Relaxed structures: amorphous Zr47Al32Hf21 oxynitride with 17% N

A learned potential made each cell by melting and quenching, and DFT then relaxed it at 0 K.

A cell of the glass, with its volume free (Al12Hf7N10O51Zr17), relaxed in r2SCAN+rVV10:
97
Lattice="10.5386 0 0 0 10.5386 0 0 0 10.5386" pbc="T T T"
Zr 4.87 9.779 0.098
N 10.023 3.431 0.168
O 10.272 9.321 0.187
Zr 0.979 5.016 0.272
O 8.46 1.075 0.398
O 7.742 6.192 0.382
N 7.061 8.766 0.387
Al 4.246 6.427 0.922
Al 2.985 2.363 0.998
N 7.277 3.605 1.014
Zr 8.965 7.893 0.969
N 5.713 1.033 1.143
O 0.125 6.641 1.096
Al 0.933 10.466 1.103
O 1.682 3.509 1.465
O 2.674 5.914 1.527
O 2.676 0.712 1.555
Zr 9.11 2.56 1.838
Zr 7.385 10.361 1.854
O 4.05 3.337 2.014
Al 7.056 5.573 2.031
O 1.594 9.078 2.018
O 4.323 9.08 1.979
O 0.124 1.134 2.245
O 5.522 6.628 2.162
Hf 5.899 2.708 2.499
O 8.989 9.205 2.451
O 8.421 6.498 2.757
Hf 1.36 7.202 2.759
Al 2.528 4.275 2.914
Al 2.983 9.964 2.863
N 7.591 1.487 3.282
O 6.614 4.488 3.408
Al 4.976 8.134 3.413
O 9.476 3.549 3.515
O 1.061 5.285 3.496
O 6.59 9.207 3.583
Al 0.897 1.469 3.848
O 3.07 7.573 3.766
O 2.081 2.795 4.083
O 3.846 4.818 4.112
O 10.427 7.491 4.111
O 1.811 0.008 4.214
O 5.008 2.147 4.3
Zr 8.512 8.289 4.331
O 4.178 9.875 4.32
Hf 9.65 5.434 4.446
Al 5.556 5.216 4.546
Zr 5.975 0.389 4.827
Al 8.547 2.381 4.76
O 5.306 6.932 4.825
O 10.124 1.505 5.096
N 8.141 6.673 5.424
Hf 3.551 3.085 5.473
Zr 3.415 6.616 5.604
O 8.507 3.947 5.717
Al 2.739 10.12 5.706
O 8.866 9.678 5.779
O 7.318 1.696 6.002
O 2.314 5.004 6.038
O 5.345 4.248 6.068
O 3.527 1.108 6.296
Al 10.168 0.256 6.355
O 10.387 5.638 6.362
O 3.106 8.462 6.367
O 6.043 9.828 6.398
Zr 7.038 3.523 7.056
N 1.269 10.35 7.079
Zr 8.722 6.522 7.331
O 2.971 3.217 7.445
Zr 1.068 4.538 7.567
Zr 7.529 9.726 7.65
O 4.118 6.298 7.668
O 0.512 2.645 7.936
O 9.343 0.343 8.007
O 6.836 7.881 7.977
O 9.29 8.283 8.22
Zr 2.617 1.222 8.256
N 7.306 5.3 8.273
Hf 3.373 8.162 8.413
O 5.591 2.954 8.509
Zr 4.171 4.417 8.704
O 8.146 2.746 8.751
Hf 0.359 9.309 8.77
O 1.548 7.767 8.891
O 10.114 5.406 8.987
N 3.618 10.126 9.03
O 6.443 0.174 9.069
O 2.214 5.01 9.231
Zr 9.937 1.823 9.376
Hf 6.336 7.042 9.652
O 3.329 2.515 9.841
O 1.034 0.645 9.88
Zr 8.4 4.542 9.879
Zr 6.572 1.911 10.002
N 4.47 7.75 10.141
O 5.044 5.28 10.317

A cell of the glass, with its volume free (Al12Hf8N10O53Zr17), relaxed in r2SCAN+rVV10:
100
Lattice="10.7131 0 0 0 10.7131 0 0 0 10.7131" pbc="T T T"
Zr 8.95 5.886 0.055
O 6.978 6.727 0.19
Zr 1.358 1.3 0.381
Zr 6.655 3.134 0.503
O 5.373 1.71 0.579
O 9.58 9.848 0.624
O 2.083 7.541 0.928
N 10.297 2.152 1.261
O 5.279 4.494 1.255
O 6.804 10.373 1.428
O 10.166 6.461 1.64
O 2.62 4.865 1.816
N 8.099 4.882 1.835
O 1.806 10.366 1.764
Zr 8.784 0.384 1.861
Hf 3.273 9.057 1.922
O 7.739 2.261 1.987
Hf 6.283 6.145 1.993
O 2.131 2.029 2.291
Zr 1.318 6.448 2.475
O 7.544 7.736 2.648
Zr 9.331 3.4 2.679
O 4.942 7.637 2.703
O 4.418 10.446 2.838
Al 2.259 3.598 2.998
Al 1.48 0.625 3.197
Zr 6.354 9.453 3.166
O 10.474 0.47 3.332
Hf 8.879 6.566 3.522
N 2.513 7.938 3.528
O 0.81 4.382 3.596
O 8.227 10.135 3.583
O 6.882 5.652 4.174
N 0.157 6.955 4.174
O 8.685 2.262 4.338
O 3.344 3.177 4.299
Hf 4.29 1.186 4.364
O 9.209 4.72 4.489
Al 4.08 7.503 4.481
O 5.791 3.03 4.636
O 5.981 0.162 4.681
N 2.384 0.379 4.735
Zr 9.387 0.398 5.069
O 5.595 8.356 5.144
O 4.489 5.867 5.21
Zr 1.274 8.444 5.204
Zr 7.562 3.613 5.295
Al 4.467 4.097 5.259
O 8.449 7.314 5.437
Hf 0.278 5.319 5.51
O 10.251 9.357 5.716
Hf 6.561 6.747 5.973
O 3.045 7.844 6.049
O 10.685 1.386 6.249
Al 1.701 1.06 6.295
O 2.058 4.904 6.319
O 4.441 1.048 6.493
O 7.938 10.62 6.473
Zr 5.918 10.309 6.684
O 0.422 7.092 6.75
O 7.281 4.967 6.906
O 4.753 3.68 6.955
O 8.163 2.709 7.168
O 10.152 4.458 7.15
Zr 9.386 8.13 7.202
O 1.677 10.308 7.328
O 2.328 2.334 7.435
Zr 3.085 6.3 7.373
O 7.358 7.696 7.643
O 5.187 6.187 7.79
Al 4.094 2.211 7.944
N 4.976 9.056 7.984
Al 8.612 4.228 8.126
Zr 8.44 0.977 8.22
Al 5.816 4.517 8.172
O 6.444 0.697 8.439
Zr 0.993 3.623 8.424
N 9.578 9.866 8.434
Al 0.444 0.008 8.592
Hf 3.189 9.783 8.632
O 2.482 7.787 8.707
O 2.337 5.104 8.987
N 10.691 1.725 9.11
O 3.984 0.849 9.155
Zr 5.931 7.716 9.249
O 4.797 3.475 9.311
O 7.206 4.446 9.341
O 9.339 7.402 9.439
N 9.806 4.322 9.68
O 7.158 9.269 9.865
O 1.567 10.35 9.895
Al 8.922 9.052 9.963
O 8.073 1.854 10.121
O 4.347 6.325 10.249
Al 9.667 2.62 10.334
O 2.127 2.982 10.297
Al 3.122 7.548 10.295
Hf 5.665 10.71 10.31
Zr 3.562 4.441 10.65
N 4.223 9.078 10.623

A cell of the glass, with its volume free (Al13Hf8N11O53Zr17), relaxed in r2SCAN+rVV10:
102
Lattice="10.6932 0 0 0 10.6932 0 0 0 10.6932" pbc="T T T"
O 8.281 2.412 0.136
O 1.315 7.905 0.143
Zr 0.052 6.039 0.344
Zr 2.096 2.038 0.375
N 6.498 8.392 0.583
Al 6.755 1.832 0.842
O 9.071 10.221 0.895
O 1.023 0.184 0.979
Zr 7.663 6.686 0.988
O 0.438 2.878 1.145
Zr 4.661 4.789 1.053
Hf 4.859 9.751 1.195
O 3.825 0.866 1.267
Hf 9.707 1.563 1.299
N 3.1 3.442 1.521
O 6.514 0.282 1.617
O 5.759 3.029 1.663
O 9.158 5.358 1.794
Al 7.658 9.517 1.891
N 1.097 5.802 2.028
O 6.348 5.575 2.095
N 3.566 8.478 2.106
O 8.536 7.92 2.41
Al 1.107 0.007 2.739
N 8.217 2.292 2.683
Al 2.209 4.505 2.762
Zr 4.099 2.071 2.916
Hf 1.893 7.527 2.871
N 3.712 5.669 2.97
O 0.602 9.072 2.972
O 6.067 9.035 3.116
O 10.502 1.085 3.278
Zr 7.323 3.992 3.303
Al 10.231 5.384 3.269
O 2.263 1.084 3.449
Zr 4.751 7.506 3.529
O 8.297 10.063 3.547
O 0.735 4.186 3.95
O 2.985 3.405 4.207
O 5.407 3.372 4.18
Zr 9.535 8.359 4.17
Zr 8.683 1.196 4.37
O 8.872 4.837 4.409
N 0.194 6.789 4.402
Al 4.27 4.787 4.585
O 2.987 7.835 4.611
O 4.421 0.949 4.728
Al 6.756 9.444 4.715
Hf 1.206 2.352 4.833
O 5.743 5.911 4.86
O 7.56 2.885 5.188
O 6.953 0.383 5.386
O 10.258 9.809 5.532
O 9.988 2.257 5.552
N 7.894 8.225 5.578
O 5.334 8.369 5.573
Zr 5.805 2.047 5.836
Hf 1.156 5.53 5.82
O 3.225 5.532 5.86
Al 3.517 0.291 6.099
Al 6.584 6.94 6.108
O 1.894 1.015 6.288
Zr 8.918 3.87 6.41
O 1.277 3.614 6.562
Hf 3.645 7.45 6.566
O 1.594 7.18 6.907
Zr 0.751 8.993 6.895
O 3.026 9.492 6.863
O 7.617 5.621 6.998
O 4.846 0.735 7.21
O 4.872 3.319 7.179
O 10.252 5.388 7.209
Al 8.277 9.145 7.181
O 5.272 6.517 7.518
O 8.403 0.092 7.75
O 7.393 3.136 7.758
O 9.73 8.231 7.774
O 9.922 2.873 8.049
Zr 0.971 1.461 8.201
O 7.165 8.224 8.235
Zr 6.036 4.742 8.306
Al 0.362 4.342 8.6
Zr 8.75 6.566 8.564
O 3.368 7.903 8.655
N 1.092 9.897 8.69
Zr 4.647 1.946 8.845
Al 3.017 9.805 8.82
Zr 8.371 1.665 8.915
N 2.847 1.039 9.195
O 1.421 3.087 9.347
O 1.431 5.671 9.457
Hf 5.615 7.779 9.507
O 9.666 5.012 9.611
O 10.213 0.936 9.754
O 6.319 1.376 9.787
O 4.886 3.825 9.771
N 6.955 5.996 9.751
Al 2.573 6.941 9.907
O 4.484 9.6 9.899
O 9.416 7.556 10.423
Hf 10.654 9.514 10.429
O 4.14 6.409 10.551
